Relaxed structures: Ir2AuZn4

One point defect at a time was put into Ir2AuZn4: Zn vacancy (11-fold site); Ir vacancy; Au vacancy. The perfect cell has 28 atoms. Its lattice was held, and the atoms relaxed.

Ir2AuZn4 (Cmmm), relaxed in r2SCAN+D3(BJ)-ATM+SOC:
{"group": "Cmmm", "cell": {"a": 5.873, "b": 8.559, "c": 4.235}, "sites": [["Au", "2c", 0, 0.5, 0.5], ["Ir", "4i", 0, 0.2673, 0], ["Zn", "4f", 0.25, 0.25, 0.5], ["Zn", "4g", 0.2112, 0, 0]]}

A neutral Zn vacancy (11-fold site) in Ir2AuZn4 (Cmmm), 28-atom cell, relaxed in r2SCAN:
{"group": "Fmm2", "cell": {"a": 8.482, "b": 17.154, "c": 11.805}, "sites": [["Au", "8b", 0.25, 0.25, 0.4994], ["Au", "8d", 0.2402, 0, 0.7542], ["Ir", "8c", 0, 0.1143, 0.2478], ["Ir", "8c", 0, 0.1193, 0.752], ["Ir", "8c", 0, 0.1318, 0.4998], ["Ir", "8c", 0, 0.1371, 0.0003], ["Zn", "4a", 0, 0, 0.088], ["Zn", "4a", 0, 0, 0.3932], ["Zn", "4a", 0, 0, 0.6092], ["Zn", "8c", 0, 0.2467, 0.3552], ["Zn", "8c", 0, 0.2494, 0.6443], ["Zn", "16e", 0.2482, 0.1224, 0.8774], ["Zn", "16e", 0.2499, 0.1234, 0.1248]]}

A neutral Zn vacancy (11-fold site) in Ir2AuZn4 (Cmmm), 28-atom cell, relaxed in PBEsol:
{"group": "Fmm2", "cell": {"a": 8.45, "b": 17.091, "c": 11.742}, "sites": [["Au", "8b", 0.25, 0.25, 0.4993], ["Au", "8d", 0.2411, 0, 0.7537], ["Ir", "8c", 0, 0.1137, 0.2477], ["Ir", "8c", 0, 0.118, 0.7525], ["Ir", "8c", 0, 0.1326, 0.4999], ["Ir", "8c", 0, 0.1375, 0.0001], ["Zn", "4a", 0, 0, 0.0879], ["Zn", "4a", 0, 0, 0.3937], ["Zn", "4a", 0, 0, 0.6088], ["Zn", "8c", 0, 0.2469, 0.3549], ["Zn", "8c", 0, 0.2492, 0.6448], ["Zn", "16e", 0.2485, 0.1224, 0.8775], ["Zn", "16e", 0.25, 0.1236, 0.1249]]}

A neutral Zn vacancy (11-fold site) in Ir2AuZn4 (Cmmm), 28-atom cell, relaxed in r2SCAN+D3(BJ)-ATM+SOC:
{"group": "Fmm2", "cell": {"a": 8.47, "b": 17.118, "c": 11.746}, "sites": [["Au", "8b", 0.25, 0.25, 0.4994], ["Au", "8d", 0.2414, 0, 0.7535], ["Ir", "8c", 0, 0.1138, 0.2475], ["Ir", "8c", 0, 0.1183, 0.753], ["Ir", "8c", 0, 0.1323, 0.5], ["Ir", "8c", 0, 0.1373, 0.9999], ["Zn", "4a", 0, 0, 0.0863], ["Zn", "4a", 0, 0, 0.3938], ["Zn", "4a", 0, 0, 0.6091], ["Zn", "8c", 0, 0.2467, 0.3549], ["Zn", "8c", 0, 0.2492, 0.6448], ["Zn", "16e", 0.2486, 0.1221, 0.8777], ["Zn", "16e", 0.2499, 0.1236, 0.6249]]}

A neutral Ir vacancy in Ir2AuZn4 (Cmmm), 28-atom cell, relaxed in r2SCAN:
{"group": "Fmm2", "cell": {"a": 8.482, "b": 11.805, "c": 17.154}, "sites": [["Au", "8b", 0.25, 0.25, 0.4991], ["Au", "8d", 0.2497, 0, 0.7505], ["Ir", "4a", 0, 0, 0.1372], ["Ir", "4a", 0, 0, 0.6277], ["Ir", "4a", 0, 0, 0.8658], ["Ir", "8c", 0, 0.249, 0.6174], ["Ir", "8c", 0, 0.2492, 0.3849], ["Zn", "8c", 0, 0.1047, 0.0012], ["Zn", "8c", 0, 0.1083, 0.4986], ["Zn", "8c", 0, 0.1415, 0.2545], ["Zn", "8c", 0, 0.1448, 0.7501], ["Zn", "16e", 0.243, 0.125, 0.3723], ["Zn", "16e", 0.2492, 0.1255, 0.1254]]}

A neutral Ir vacancy in Ir2AuZn4 (Cmmm), 28-atom cell, relaxed in PBEsol:
{"group": "Fmm2", "cell": {"a": 8.45, "b": 11.742, "c": 17.091}, "sites": [["Au", "8b", 0.25, 0.25, 0.4988], ["Au", "8d", 0.2485, 0, 0.7501], ["Ir", "4a", 0, 0, 0.1379], ["Ir", "4a", 0, 0, 0.6284], ["Ir", "4a", 0, 0, 0.8657], ["Ir", "8c", 0, 0.2489, 0.8852], ["Ir", "8c", 0, 0.249, 0.6167], ["Zn", "8c", 0, 0.1044, 0.0015], ["Zn", "8c", 0, 0.1079, 0.4982], ["Zn", "8c", 0, 0.1408, 0.2553], ["Zn", "8c", 0, 0.1452, 0.7498], ["Zn", "16e", 0.2413, 0.1241, 0.3725], ["Zn", "16e", 0.2491, 0.1255, 0.1252]]}

A neutral Ir vacancy in Ir2AuZn4 (Cmmm), 28-atom cell, relaxed in r2SCAN+D3(BJ)-ATM+SOC:
{"group": "Fmm2", "cell": {"a": 8.47, "b": 11.746, "c": 17.118}, "sites": [["Au", "8b", 0.25, 0.25, 0.4989], ["Au", "8d", 0.2489, 0, 0.7503], ["Ir", "4a", 0, 0, 0.1377], ["Ir", "4a", 0, 0, 0.6278], ["Ir", "4a", 0, 0, 0.8659], ["Ir", "8c", 0, 0.2488, 0.617], ["Ir", "8c", 0, 0.2496, 0.885], ["Zn", "8c", 0, 0.1045, 0.0015], ["Zn", "8c", 0, 0.108, 0.498], ["Zn", "8c", 0, 0.1408, 0.2552], ["Zn", "8c", 0, 0.1451, 0.7499], ["Zn", "16e", 0.2417, 0.1244, 0.3724], ["Zn", "16e", 0.249, 0.1255, 0.1253]]}

A neutral Au vacancy in Ir2AuZn4 (Cmmm), 28-atom cell, relaxed in r2SCAN:
{"group": "Fmmm", "cell": {"a": 8.482, "b": 11.805, "c": 17.154}, "sites": [["Au", "4a", 0, 0, 0], ["Au", "8c", 0, 0.25, 0.25], ["Ir", "16j", 0.25, 0.25, 0.1315], ["Ir", "16n", 0.2469, 0, 0.1175], ["Zn", "16k", 0.25, 0.1072, 0.25], ["Zn", "16m", 0, 0.119, 0.3816], ["Zn", "16m", 0, 0.1286, 0.1228], ["Zn", "16o", 0.2372, 0.1392, 0.5]]}

A neutral Au vacancy in Ir2AuZn4 (Cmmm), 28-atom cell, relaxed in PBEsol:
{"group": "Fmmm", "cell": {"a": 8.45, "b": 11.742, "c": 17.091}, "sites": [["Au", "4a", 0, 0, 0], ["Au", "8c", 0, 0.25, 0.25], ["Ir", "16j", 0.25, 0.25, 0.1321], ["Ir", "16n", 0.2465, 0, 0.1171], ["Zn", "16k", 0.25, 0.107, 0.25], ["Zn", "16m", 0, 0.1191, 0.3819], ["Zn", "16m", 0, 0.1286, 0.1229], ["Zn", "16o", 0.2368, 0.1395, 0.5]]}

A neutral Au vacancy in Ir2AuZn4 (Cmmm), 28-atom cell, relaxed in r2SCAN+D3(BJ)-ATM+SOC:
{"group": "Fmmm", "cell": {"a": 8.47, "b": 11.746, "c": 17.118}, "sites": [["Au", "4a", 0, 0, 0], ["Au", "8c", 0, 0.25, 0.25], ["Ir", "16j", 0.25, 0.25, 0.1319], ["Ir", "16n", 0.2467, 0, 0.1172], ["Zn", "16k", 0.25, 0.107, 0.25], ["Zn", "16m", 0, 0.1191, 0.3818], ["Zn", "16m", 0, 0.1285, 0.1229], ["Zn", "16o", 0.2369, 0.1395, 0.5]]}
